Relaxed structures from a DFT study of an O vacancy holding one H in amorphous Ga2O3

They can include metastable forms and reference structures, such as a clean host or a free molecule. Learned potentials proposed many of the starting structures, and made any amorphous part.

A periodic cell (Ga72HO107, charge -1), relaxed in r2SCAN:
180
Lattice="12.9124 0 0 0 12.9124 0 0 0 12.9124" pbc="T T T"
Ga 10.254 6.512 0.039
O 4.131 6.868 0.248
O 4.502 3.1 0.281
Ga 7.78 1.891 0.647
Ga 0.314 3.295 0.696
O 0.416 8.789 0.808
O 11.357 3.373 0.936
O 0.96 1.619 0.973
O 7.462 10.201 1.027
Ga 8.248 11.853 1.022
O 9.251 5.122 1.094
O 7.005 0.288 1.171
Ga 0.896 10.497 1.293
Ga 7.441 5.031 1.394
O 11.49 6.235 1.407
Ga 0.44 6.425 1.382
O 2.698 10.89 1.394
Ga 10.905 0.32 1.6
O 0.189 12.193 1.612
O 9.341 1.436 1.695
O 6.929 3.257 1.671
O 1.081 4.628 1.724
Ga 4.133 9.766 1.69
Ga 3.653 12.495 1.657
O 9.952 11.625 1.802
O 4.521 5.029 1.871
Ga 5.056 3.167 2.076
Ga 4.743 6.972 2.162
O 5.617 8.719 2.186
O 4.746 1.228 2.275
Ga 10.663 4.576 2.261
O 3.168 8.212 2.315
O 5.041 11.42 2.386
O 6.863 6.358 2.491
Ga 0.754 0.805 2.732
Ga 6.266 0.044 2.876
O 11.791 0.996 3.04
Ga 6.867 9.877 2.965
O 2.542 0.15 3.067
O 0.537 7.052 3.145
O 0.946 10.049 3.245
O 7.677 11.632 3.217
Ga 1.771 8.414 3.438
Ga 8.967 1.842 3.486
O 9.554 3.581 3.483
Ga 0.837 4.245 3.534
Ga 9.449 11.011 3.528
O 1.249 2.476 3.739
O 11.986 4.807 3.655
O 8.632 9.328 3.689
O 7.187 1.482 3.778
O 4.265 3.197 3.813
Ga 3.769 1.341 3.98
O 9.782 6.247 4.042
O 4.69 6.498 4.051
Ga 11.773 6.682 4.081
Ga 6.52 6.306 4.286
O 11.143 8.431 4.34
Ga 3.891 4.879 4.467
Ga 1.495 11.291 4.514
O 5.263 0.151 4.609
O 2.049 5.159 4.615
O 10.95 11.213 4.56
O 9.756 0.642 4.655
O 0.576 12.872 4.712
Ga 9.063 4.702 4.835
Ga 9.237 7.912 4.779
O 5.96 10.095 4.759
Ga 11.579 0.197 4.861
O 7.216 4.74 4.973
O 3.158 10.627 5.021
O 2.192 8.028 5.24
O 7.29 7.639 5.29
Ga 4.783 11.424 5.261
Ga 11.739 9.765 5.425
Ga 1.186 1.787 5.501
O 2.959 1.138 5.621
Ga 6.658 1.281 5.561
O 12.234 1.899 5.741
O 12.497 6.407 5.872
Ga 1.438 6.477 5.868
O 0.505 10.38 5.852
O 8.243 2.361 6.031
O 4.79 4.952 6.133
Ga 6.375 8.987 6.169
Ga 9.324 0.788 6.48
O 5.401 2.282 6.511
O 9.837 4.526 6.506
O 9.83 7.388 6.492
Ga 2.9 9.297 6.462
O 7.641 12.867 6.508
Ga 6.345 3.965 6.618
O 1.811 2.961 6.856
O 10.91 12.661 6.862
Ga 11.174 5.707 7.037
O 4.635 8.752 7.02
O 5.052 11.781 7.106
Ga 3.554 2.103 7.183
O 11.662 9.379 7.304
O 7.517 9.966 7.26
Ga 11.797 2.561 7.356
O 2.223 5.74 7.36
H 7.694 6.362 7.44
Ga 8.522 3.559 7.556
O 2.404 10.722 7.615
Ga 6.831 11.665 7.586
O 12.32 4.29 7.699
Ga 4.014 5.41 7.716
Ga 0.566 10.066 7.706
O 10.012 2.095 7.819
O 1.508 8.4 7.802
Ga 10.416 8.207 7.988
Ga 1.264 4.276 8.095
O 3.173 0.703 8.376
O 3.861 3.689 8.401
Ga 3.678 11.685 8.512
Ga 11.751 12.72 8.494
O 12.564 1.498 8.682
O 10.743 6.427 8.724
O 5.027 6.505 8.718
Ga 6.894 6.623 8.709
Ga 4.796 8.673 8.943
O 12.863 11.311 9.012
O 6.619 8.422 9.138
Ga 7.865 9.782 9.313
O 7.515 11.66 9.284
O 8.982 3.8 9.424
O 9.556 8.941 9.375
Ga 1.735 7.749 9.497
O 4.727 10.441 9.523
Ga 9.83 1.819 9.682
O 1.452 3.44 9.693
O 1.137 6.075 9.739
O 10.491 0.022 9.842
O 8.044 1.366 9.851
Ga 9.644 5.485 9.908
Ga 2.516 0.856 10.127
Ga 4.27 3.623 10.191
O 7.975 6.271 10.196
O 3.453 8.091 10.207
O 6.044 3.962 10.277
O 2.975 11.996 10.319
Ga 0.029 2.476 10.415
O 0.638 8.9 10.546
Ga 7.36 2.876 10.75
O 3.856 1.927 10.773
O 11.097 2.588 10.808
Ga 12.903 10.631 10.754
Ga 7.358 12.752 10.878
O 0.921 0.975 11.074
Ga 1.534 5.052 11.19
O 8.258 9.92 11.199
O 3.421 4.846 11.341
Ga 9.856 8.971 11.304
O 11.088 10.515 11.326
Ga 4.259 11.329 11.451
Ga 10.431 12.218 11.543
O 10.399 5.221 11.557
O 6.128 8.207 11.743
O 6.106 11.559 11.65
O 6.514 1.448 11.837
Ga 7.322 6.823 11.844
O 11.212 7.81 11.844
O 0.379 3.771 11.878
Ga 4.263 8.108 11.879
Ga 0.091 8.046 12.099
O 8.62 2.901 12.201
O 0.801 11.309 12.206
O 8.738 12.489 12.165
Ga 10.369 3.518 12.277
Ga 6.752 9.888 12.288
Ga 4.731 1.505 12.351
O 0.989 6.464 12.507
O 8.832 7.618 12.519
O 4.324 9.819 12.595
O 11.435 0.354 12.71
O 6.514 5.417 12.711
Ga 0.434 0.141 12.757
O 3.885 12.852 12.76
Ga 4.558 5.035 12.881

A periodic cell (Ga72HO107, charge -1), relaxed in HSE06:
180
Lattice="12.9124 0 0 0 12.9124 0 0 0 12.9124" pbc="T T T"
Ga 10.25 6.514 0.027
O 4.143 6.867 0.242
O 4.55 3.095 0.262
Ga 7.839 1.918 0.722
Ga 0.29 3.3 0.691
O 0.403 8.828 0.807
O 11.338 3.397 0.921
O 0.923 1.626 0.97
O 7.482 10.207 1.032
Ga 8.26 11.859 1.029
O 9.237 5.139 1.095
O 7.043 0.318 1.167
Ga 0.9 10.516 1.301
Ga 7.429 5.058 1.385
O 11.474 6.238 1.401
Ga 0.42 6.397 1.392
O 2.696 10.912 1.446
Ga 10.937 0.289 1.616
O 0.178 12.201 1.614
O 9.38 1.432 1.735
O 6.946 3.282 1.686
O 1.056 4.614 1.736
Ga 4.119 9.767 1.68
Ga 3.675 12.506 1.656
O 4.532 5.024 1.848
O 9.96 11.616 1.808
Ga 5.068 3.172 2.062
Ga 4.743 6.975 2.148
O 5.604 8.737 2.184
O 4.792 1.24 2.274
Ga 10.647 4.589 2.256
O 3.167 8.211 2.317
O 5.063 11.433 2.37
O 6.841 6.374 2.483
Ga 0.762 0.811 2.731
Ga 6.286 0.057 2.871
O 2.565 0.228 3.021
Ga 6.852 9.897 2.957
O 11.801 0.977 3.058
O 0.524 7.055 3.139
O 7.689 11.637 3.203
O 0.946 10.04 3.253
Ga 1.766 8.405 3.432
Ga 9.001 1.845 3.521
O 9.553 3.593 3.49
Ga 0.814 4.244 3.544
Ga 9.453 10.99 3.521
O 11.973 4.824 3.648
O 8.617 9.33 3.692
O 7.22 1.472 3.794
O 1.221 2.483 3.75
O 4.252 3.205 3.789
Ga 3.794 1.353 3.969
O 9.773 6.261 4.036
O 4.678 6.483 4.033
Ga 11.762 6.694 4.084
Ga 6.505 6.313 4.277
O 11.133 8.438 4.349
Ga 3.875 4.875 4.46
Ga 1.478 11.255 4.54
O 5.276 0.155 4.603
O 2.035 5.16 4.614
O 10.931 11.21 4.579
O 9.786 0.667 4.694
O 0.6 12.853 4.696
Ga 9.055 4.722 4.829
Ga 9.223 7.917 4.777
O 5.957 10.114 4.757
Ga 11.596 0.186 4.872
O 7.21 4.755 4.961
O 3.156 10.634 5.028
O 2.176 8.031 5.245
O 7.269 7.646 5.279
Ga 4.779 11.437 5.263
Ga 11.717 9.764 5.446
Ga 1.207 1.767 5.492
O 2.979 1.139 5.607
Ga 6.673 1.274 5.571
O 12.266 1.854 5.763
O 12.489 6.408 5.87
Ga 1.429 6.476 5.868
O 0.484 10.372 5.866
O 8.238 2.352 6.063
O 4.768 4.939 6.122
Ga 6.365 8.997 6.155
Ga 9.333 0.779 6.503
O 5.405 2.279 6.502
O 9.825 4.537 6.495
O 9.814 7.404 6.482
Ga 2.899 9.298 6.466
O 7.649 12.861 6.523
Ga 6.337 3.969 6.601
O 1.827 2.934 6.852
O 10.917 12.648 6.884
Ga 11.179 5.686 7.032
O 4.634 8.761 7.016
O 5.054 11.787 7.104
Ga 3.568 2.087 7.181
O 11.663 9.366 7.315
O 7.494 9.96 7.268
Ga 11.808 2.534 7.358
O 2.206 5.726 7.358
H 7.695 6.381 7.424
Ga 8.518 3.571 7.551
O 2.399 10.733 7.602
Ga 6.827 11.662 7.591
O 12.327 4.269 7.659
Ga 4.001 5.397 7.707
Ga 0.566 10.063 7.715
O 10.03 2.086 7.815
O 1.527 8.418 7.824
Ga 10.415 8.193 7.98
Ga 1.265 4.244 8.062
O 3.181 0.699 8.381
O 3.858 3.683 8.401
Ga 3.674 11.683 8.508
Ga 11.758 12.716 8.509
O 12.569 1.495 8.696
O 10.734 6.412 8.705
O 5.026 6.498 8.682
Ga 6.885 6.624 8.694
Ga 4.801 8.681 8.936
O 12.868 11.304 9.02
O 6.613 8.416 9.158
Ga 7.867 9.771 9.307
O 7.499 11.646 9.29
O 9.002 3.797 9.395
O 9.556 8.928 9.364
Ga 1.751 7.775 9.521
O 4.715 10.442 9.509
Ga 9.838 1.825 9.676
O 1.421 3.482 9.688
O 1.137 6.123 9.774
O 10.506 0.029 9.853
O 8.069 1.352 9.857
Ga 9.629 5.478 9.893
Ga 2.513 0.84 10.13
Ga 4.262 3.619 10.191
O 7.96 6.261 10.178
O 3.481 8.082 10.203
O 6.038 3.921 10.292
O 2.989 11.995 10.321
Ga 0.031 2.489 10.42
O 0.664 8.916 10.578
O 3.81 1.943 10.786
O 11.095 2.594 10.811
Ga 7.325 2.808 10.768
Ga 0.003 10.636 10.767
Ga 7.349 12.727 10.886
O 0.921 0.989 11.073
Ga 1.532 5.065 11.187
O 8.286 9.912 11.184
O 3.419 4.841 11.344
Ga 9.881 8.969 11.284
O 11.1 10.518 11.316
O 10.365 5.219 11.549
Ga 4.259 11.311 11.457
Ga 10.429 12.213 11.543
O 6.106 11.508 11.657
O 6.473 1.376 11.767
Ga 7.324 6.832 11.824
O 11.222 7.808 11.843
O 6.133 8.226 11.774
O 0.388 3.778 11.88
Ga 4.268 8.116 11.883
Ga 0.098 8.053 12.118
O 8.601 2.873 12.213
O 0.807 11.336 12.208
O 8.738 12.457 12.162
Ga 4.724 1.497 12.333
Ga 10.348 3.52 12.265
Ga 6.81 9.88 12.289
O 0.982 6.471 12.536
O 8.838 7.617 12.49
O 4.233 9.81 12.595
O 11.426 0.34 12.718
O 6.516 5.434 12.7
Ga 0.422 0.154 12.753
O 3.896 12.845 12.76
Ga 4.567 5.035 12.869

A periodic cell (Ga72HO107, charge +1), relaxed in r2SCAN:
180
Lattice="12.9124 0 0 0 12.9124 0 0 0 12.9124" pbc="T T T"
Ga 10.226 6.534 0
O 4.223 6.935 0.095
O 4.774 3.116 0.184
Ga 0.266 3.336 0.779
O 0.413 8.786 0.803
Ga 7.912 2.12 0.873
O 11.295 3.418 0.943
O 0.915 1.651 0.979
O 7.337 10.315 0.967
Ga 8.166 11.974 0.995
O 7.02 0.538 1.13
O 9.225 5.225 1.101
Ga 7.417 5.208 1.335
Ga 0.887 10.504 1.294
O 11.471 6.271 1.369
Ga 0.422 6.47 1.419
Ga 3.813 9.453 1.434
Ga 10.93 0.33 1.572
O 2.739 10.891 1.552
O 0.221 12.212 1.634
O 4.484 5.07 1.721
O 9.951 11.651 1.653
O 9.405 1.497 1.829
O 6.984 3.455 1.796
O 1.015 4.675 1.807
Ga 3.764 12.461 1.794
Ga 5.074 3.294 2.055
Ga 4.712 6.954 2.063
O 5.381 8.844 2.148
O 2.937 7.967 2.166
O 4.848 1.405 2.324
Ga 10.664 4.671 2.253
O 6.746 6.526 2.397
O 5.228 11.665 2.612
Ga 0.803 0.865 2.721
Ga 6.599 10.165 2.828
Ga 6.382 0.324 2.939
O 2.628 0.316 3.024
O 11.777 1.055 3.01
O 7.76 11.836 3.094
O 0.396 7.119 3.185
O 0.928 10.035 3.243
Ga 1.704 8.375 3.444
Ga 9.442 11.016 3.35
O 9.544 3.721 3.518
O 8.534 9.432 3.489
Ga 9.108 1.952 3.61
Ga 0.79 4.366 3.642
O 11.917 4.897 3.722
O 1.208 2.571 3.759
O 4.213 3.376 3.797
Ga 3.82 1.52 3.968
O 7.337 1.662 3.967
O 4.603 6.557 3.96
O 9.75 6.418 4.067
Ga 6.421 6.466 4.209
Ga 11.71 6.773 4.161
Ga 3.75 5.01 4.532
O 11.056 8.546 4.474
Ga 1.488 11.291 4.481
O 10.874 11.361 4.479
Ga 9.137 8.11 4.601
O 0.62 12.893 4.566
Ga 11.63 0.273 4.749
O 5.36 0.406 4.689
O 1.935 5.325 4.741
O 6.01 10.239 4.715
Ga 9.027 4.882 4.817
O 9.866 0.944 4.949
O 3.215 10.785 4.94
O 7.198 4.981 4.958
Ga 4.856 11.617 5.108
O 7.267 7.748 5.208
O 2.182 8.142 5.245
Ga 11.677 9.971 5.442
Ga 1.262 1.8 5.466
O 3.012 1.176 5.59
Ga 6.649 1.49 5.722
O 12.33 1.782 5.784
O 0.477 10.517 5.866
O 12.426 6.499 5.968
O 4.727 5.099 6.127
Ga 6.424 9.109 6.124
Ga 1.359 6.768 6.181
Ga 3.148 9.399 6.231
O 7.827 2.945 6.367
O 9.941 4.664 6.438
O 9.404 7.842 6.541
O 5.363 2.487 6.644
Ga 6.377 4.239 6.582
O 7.679 0.194 6.677
Ga 9.49 0.43 6.671
O 4.716 8.615 6.794
O 1.786 2.87 6.93
H 8.523 7.618 6.872
O 5.062 11.854 7.004
O 10.998 12.36 6.984
Ga 11.441 5.487 7.135
Ga 3.565 2.064 7.219
O 7.581 10.132 7.158
O 11.677 9.401 7.252
Ga 12.03 2.344 7.439
O 2.193 5.702 7.421
Ga 9.034 3.48 7.556
O 2.517 10.423 7.646
Ga 6.797 11.75 7.6
Ga 3.969 5.393 7.745
O 1.218 8.136 7.749
Ga 0.636 9.938 7.652
O 10.137 1.933 7.756
O 12.402 4.103 7.826
Ga 10.538 8.219 7.973
Ga 1.392 4.19 8.213
O 3.199 0.591 8.345
O 3.73 3.699 8.452
Ga 6.816 6.072 8.514
O 6.849 8.099 8.537
Ga 3.819 11.491 8.484
O 10.781 6.439 8.589
Ga 11.846 12.52 8.601
Ga 4.957 8.448 8.729
O 12.636 1.305 8.792
O 4.976 6.444 8.807
O 0.096 11.159 9.044
Ga 7.839 9.657 9.126
O 5.055 10.23 9.164
O 9.242 3.831 9.303
O 9.603 8.91 9.319
O 7.556 11.637 9.251
Ga 1.692 7.631 9.455
Ga 9.928 1.711 9.713
O 8.154 1.378 9.816
O 1.477 3.312 9.782
O 1.108 5.953 9.771
Ga 9.705 5.528 9.868
O 10.536 12.832 9.872
O 7.981 6.19 10.019
O 3.419 8.107 9.986
Ga 2.552 0.726 10.078
Ga 4.242 3.545 10.209
O 6.049 3.866 10.189
O 3.168 11.871 10.274
Ga 0.087 2.383 10.534
O 0.677 8.811 10.561
O 3.744 1.891 10.84
O 11.133 2.526 10.846
Ga 7.266 2.7 10.777
Ga 0.065 10.54 10.805
Ga 7.326 12.653 10.812
O 8.249 9.87 11.04
O 0.982 0.844 11.098
Ga 9.877 8.963 11.215
O 3.424 4.818 11.329
Ga 1.53 5.006 11.265
O 11.137 10.469 11.335
O 6.111 8.258 11.444
O 6.356 1.224 11.513
O 10.383 5.215 11.531
Ga 7.305 6.842 11.627
Ga 4.238 8.083 11.626
O 6.037 11.436 11.613
Ga 10.422 12.143 11.588
Ga 4.202 11.382 11.684
O 11.211 7.781 11.801
O 0.376 3.728 11.941
Ga 0.091 7.991 12.107
O 8.699 12.425 12.117
O 8.567 2.884 12.22
Ga 10.354 3.514 12.244
Ga 6.826 9.848 12.183
Ga 4.742 1.471 12.35
O 0.866 11.258 12.26
O 8.797 7.617 12.372
O 0.997 6.431 12.544
O 4.01 9.714 12.474
O 6.552 5.474 12.598
O 11.45 0.33 12.695
Ga 0.458 0.118 12.782
Ga 4.621 5.072 12.766
O 3.895 12.838 12.887

A periodic cell (Ga72HO107, charge +1), relaxed in HSE06:
180
Lattice="12.9124 0 0 0 12.9124 0 0 0 12.9124" pbc="T T T"
O 4.223 6.939 0.096
O 4.778 3.118 0.178
Ga 0.254 3.338 0.772
O 0.414 8.824 0.796
Ga 7.927 2.134 0.891
O 11.287 3.437 0.931
O 0.891 1.655 0.97
O 7.349 10.316 0.97
Ga 8.171 11.972 0.998
O 7.053 0.547 1.136
O 9.217 5.238 1.105
Ga 7.41 5.218 1.329
Ga 0.899 10.519 1.291
O 11.458 6.27 1.373
Ga 0.403 6.433 1.429
Ga 3.815 9.456 1.441
Ga 10.925 0.338 1.569
O 2.75 10.899 1.556
O 0.233 12.218 1.625
O 4.491 5.072 1.712
O 9.95 11.664 1.665
O 9.418 1.516 1.843
O 6.986 3.467 1.794
O 0.998 4.656 1.821
Ga 3.772 12.467 1.786
Ga 5.079 3.299 2.045
Ga 4.715 6.955 2.063
O 5.384 8.852 2.148
O 2.952 7.976 2.18
O 4.883 1.417 2.324
Ga 10.655 4.677 2.251
O 6.739 6.523 2.401
O 5.24 11.678 2.586
Ga 0.811 0.863 2.706
Ga 6.591 10.181 2.822
Ga 6.394 0.326 2.935
O 2.646 0.371 2.979
O 11.785 1.041 3.004
O 7.762 11.831 3.094
O 0.389 7.12 3.174
O 0.945 10.028 3.243
Ga 1.702 8.364 3.439
Ga 9.442 11.016 3.351
O 9.546 3.727 3.526
O 8.54 9.438 3.5
Ga 9.118 1.957 3.624
Ga 0.779 4.356 3.655
O 11.913 4.906 3.719
O 1.179 2.563 3.773
O 4.197 3.379 3.777
Ga 3.837 1.524 3.953
O 7.354 1.649 3.977
O 4.606 6.543 3.957
O 9.753 6.426 4.076
Ga 6.42 6.466 4.21
Ga 11.713 6.778 4.165
Ga 3.741 5.005 4.525
O 11.057 8.546 4.488
Ga 1.479 11.262 4.495
O 10.866 11.36 4.492
O 0.637 12.872 4.533
Ga 9.138 8.113 4.6
Ga 11.64 0.26 4.725
O 5.37 0.402 4.68
O 1.93 5.319 4.74
O 5.998 10.259 4.707
Ga 9.027 4.893 4.817
O 9.885 0.948 4.955
O 7.203 4.993 4.97
O 3.213 10.792 4.953
Ga 4.849 11.63 5.127
O 7.259 7.757 5.2
O 2.171 8.142 5.249
Ga 1.275 1.756 5.452
Ga 11.661 9.97 5.463
O 3.029 1.154 5.57
Ga 6.656 1.478 5.725
O 12.356 1.703 5.809
O 0.459 10.517 5.877
O 12.427 6.499 5.973
O 4.711 5.074 6.122
Ga 6.413 9.122 6.099
Ga 1.353 6.777 6.202
Ga 3.142 9.398 6.232
O 7.812 2.945 6.379
O 9.939 4.66 6.432
O 9.39 7.856 6.541
O 5.364 2.471 6.638
Ga 6.369 4.234 6.58
O 7.685 0.185 6.68
Ga 9.494 0.417 6.667
O 4.717 8.629 6.787
O 1.808 2.824 6.912
H 8.507 7.646 6.864
O 5.068 11.873 7.009
O 10.969 12.33 7.019
Ga 11.441 5.477 7.128
Ga 3.579 2.031 7.207
O 7.558 10.118 7.164
O 11.683 9.379 7.26
Ga 12.015 2.321 7.431
O 2.172 5.683 7.427
Ga 9.035 3.476 7.545
O 2.514 10.435 7.638
Ga 6.798 11.742 7.606
Ga 3.955 5.377 7.736
Ga 0.636 9.94 7.658
O 10.131 1.926 7.75
O 12.414 4.081 7.763
O 1.246 8.149 7.761
Ga 10.529 8.209 7.972
Ga 1.4 4.138 8.156
O 3.201 0.581 8.352
O 3.721 3.686 8.447
Ga 6.799 6.071 8.518
Ga 3.818 11.492 8.482
O 10.769 6.425 8.574
O 6.84 8.093 8.573
Ga 11.837 12.518 8.613
Ga 4.958 8.455 8.721
O 12.62 1.308 8.799
O 4.958 6.446 8.774
O 0.087 11.156 9.047
Ga 7.837 9.649 9.132
O 5.057 10.237 9.138
O 9.26 3.829 9.286
O 9.6 8.898 9.319
O 7.555 11.628 9.253
Ga 1.709 7.667 9.479
Ga 9.931 1.717 9.713
O 8.163 1.378 9.835
O 1.438 3.373 9.773
O 1.093 6.024 9.815
Ga 9.696 5.523 9.86
O 10.541 12.845 9.887
O 7.97 6.173 10.018
O 3.446 8.118 9.996
Ga 2.562 0.709 10.088
Ga 4.234 3.548 10.205
O 6.04 3.844 10.197
O 3.189 11.87 10.281
Ga 0.087 2.399 10.532
O 0.693 8.83 10.589
O 3.731 1.899 10.837
O 11.133 2.535 10.847
Ga 7.254 2.681 10.789
Ga 0.063 10.546 10.813
Ga 7.328 12.641 10.815
O 8.258 9.86 11.037
O 0.99 0.867 11.092
Ga 1.523 5.019 11.249
Ga 9.888 8.961 11.212
O 3.42 4.814 11.33
O 11.136 10.474 11.329
O 6.343 1.204 11.501
O 10.366 5.221 11.527
O 6.121 8.262 11.471
Ga 7.311 6.843 11.623
Ga 4.253 8.095 11.639
O 6.045 11.419 11.611
Ga 10.419 12.141 11.59
Ga 4.214 11.382 11.694
O 11.218 7.791 11.816
O 0.386 3.734 11.941
Ga 0.098 7.995 12.124
O 8.698 12.406 12.117
O 8.561 2.884 12.226
Ga 10.345 3.522 12.236
Ga 6.848 9.847 12.189
O 0.865 11.286 12.247
Ga 4.737 1.48 12.339
O 8.803 7.614 12.36
O 4.007 9.72 12.483
O 6.547 5.487 12.597
O 0.986 6.433 12.574
O 11.444 0.324 12.698
Ga 0.45 0.129 12.774
Ga 4.617 5.078 12.762
Ga 10.226 6.537 12.909
O 3.912 12.843 12.883

A periodic cell (Ga72HO107, charge +1), relaxed in r2SCAN:
180
Lattice="12.9124 0 0 0 12.9124 0 0 0 12.9124" pbc="T T T"
Ga 10.273 6.532 0.093
O 4.193 6.881 0.133
O 4.784 3.114 0.161
Ga 0.296 3.291 0.677
O 0.349 8.78 0.747
Ga 7.907 2.037 0.918
O 11.33 3.314 0.942
O 0.931 1.604 0.97
O 7.441 10.278 0.999
Ga 8.242 11.928 0.967
O 6.999 0.43 1.091
O 9.256 5.099 1.142
Ga 0.786 10.489 1.254
O 2.603 10.852 1.35
Ga 7.456 5.089 1.399
O 11.505 6.214 1.425
Ga 0.448 6.417 1.355
Ga 10.892 0.333 1.647
Ga 4.035 9.693 1.572
O 0.078 12.2 1.617
Ga 3.483 12.459 1.611
O 1.041 4.609 1.728
O 4.433 5.011 1.788
O 9.925 11.651 1.758
O 6.965 3.331 1.883
O 9.263 1.423 2.017
Ga 5.059 3.201 2.015
Ga 4.729 6.968 2.079
O 5.57 8.736 2.073
O 4.702 1.273 2.191
O 3.114 8.154 2.225
O 4.945 11.409 2.202
Ga 10.693 4.552 2.265
O 6.773 6.407 2.432
Ga 6.098 12.832 2.628
Ga 0.684 0.809 2.733
Ga 6.864 9.849 2.847
O 2.497 0.16 3.022
O 11.725 1.044 3.089
O 0.517 7.066 3.112
O 7.626 11.747 3.137
O 0.892 10.04 3.198
Ga 1.75 8.42 3.387
Ga 0.785 4.237 3.534
Ga 9.408 11.038 3.458
O 9.589 3.632 3.578
O 8.601 9.38 3.606
O 1.274 2.475 3.708
O 11.96 4.837 3.695
Ga 8.879 1.958 3.786
O 4.372 3.207 3.811
Ga 3.72 1.379 3.892
O 9.823 6.402 3.973
O 4.655 6.513 3.988
Ga 11.783 6.769 4.057
Ga 6.482 6.355 4.239
O 5.287 0.09 4.351
Ga 3.824 4.91 4.362
O 11.149 8.532 4.359
Ga 1.466 11.289 4.447
O 10.857 11.31 4.546
O 7.174 2.01 4.61
O 2.014 5.158 4.581
O 5.973 10.073 4.592
O 0.544 12.867 4.634
Ga 9.185 4.905 4.805
Ga 9.251 8.031 4.774
Ga 11.537 0.248 4.879
O 7.33 4.842 4.901
O 3.135 10.582 4.885
O 9.7 0.816 4.954
Ga 4.753 11.352 5.036
O 7.305 7.642 5.219
O 2.194 8.022 5.171
Ga 11.719 9.884 5.432
O 2.957 1.055 5.535
Ga 1.191 1.729 5.451
Ga 6.258 3.456 5.626
O 12.262 1.868 5.725
Ga 6.32 0.738 5.812
O 0.512 10.445 5.819
O 4.862 4.744 5.934
Ga 1.469 6.493 5.87
O 12.52 6.469 5.867
Ga 6.434 9.02 6.042
Ga 2.93 9.265 6.376
O 5.263 2.071 6.499
O 9.859 4.676 6.5
O 9.661 7.568 6.511
O 5.16 12.097 6.747
O 7.654 0.008 6.841
Ga 9.416 0.491 6.76
O 1.838 2.886 6.804
O 4.689 8.703 6.81
O 11.041 12.484 6.921
O 7.428 3.231 7.147
Ga 11.353 5.65 7.075
O 7.545 10.001 7.133
Ga 3.499 2.021 7.156
Ga 11.789 2.527 7.325
O 2.358 5.691 7.275
O 11.736 9.422 7.283
O 2.49 10.718 7.511
O 12.425 4.235 7.627
Ga 4.196 5.286 7.554
O 10.036 1.993 7.691
O 1.572 8.415 7.728
Ga 0.623 10.092 7.662
Ga 8.424 4.666 7.776
Ga 6.643 11.486 7.755
H 6.953 2.79 7.865
Ga 10.507 8.239 7.933
Ga 1.391 4.235 8.02
O 3.854 3.643 8.345
O 3.146 0.627 8.359
Ga 3.745 11.704 8.373
O 5.175 6.467 8.504
Ga 11.85 12.724 8.56
O 12.622 1.525 8.664
Ga 7.077 6.457 8.657
O 10.894 6.491 8.677
Ga 4.994 8.622 8.694
O 5.16 10.552 8.818
O 6.809 8.308 8.949
O 0.088 11.325 9.026
O 9.294 3.979 9.302
Ga 8.008 9.714 9.266
O 7.686 11.603 9.282
Ga 1.869 7.82 9.437
O 9.714 8.987 9.358
Ga 9.837 1.979 9.549
O 1.442 3.527 9.676
O 1.263 6.171 9.732
O 10.53 0.092 9.816
O 8.119 1.425 9.848
Ga 9.863 5.607 9.996
O 3.645 8.259 10.008
Ga 2.515 0.7 10.132
Ga 4.263 3.584 10.132
O 6.076 3.855 10.18
O 3.183 11.86 10.249
O 8.169 6.374 10.258
Ga 0.061 2.482 10.387
O 0.754 8.922 10.541
O 3.696 1.945 10.781
O 11.107 2.595 10.789
Ga 0.048 10.629 10.759
Ga 7.364 12.68 10.801
Ga 7.25 2.706 10.863
O 0.905 0.917 11.029
Ga 1.564 5.041 11.128
O 8.338 9.858 11.17
O 3.47 4.83 11.288
Ga 9.971 9.01 11.286
O 11.145 10.571 11.33
O 6.325 1.208 11.534
Ga 10.431 12.279 11.495
O 6.077 11.414 11.558
O 10.479 5.21 11.657
Ga 4.339 8.102 11.738
O 6.195 8.219 11.655
Ga 4.231 11.386 11.663
O 11.241 7.762 11.767
O 0.426 3.742 11.862
Ga 7.421 6.851 11.869
Ga 0.134 8 12.03
O 8.719 12.46 12.119
Ga 6.853 9.849 12.241
O 0.817 11.351 12.219
Ga 4.685 1.498 12.276
O 8.556 2.847 12.294
Ga 10.359 3.475 12.261
O 1.012 6.432 12.492
O 4.188 9.759 12.537
O 11.362 0.421 12.737
O 6.574 5.415 12.682
O 8.867 7.66 12.662
O 3.788 12.881 12.75
Ga 0.361 0.163 12.752
Ga 4.612 5.054 12.792
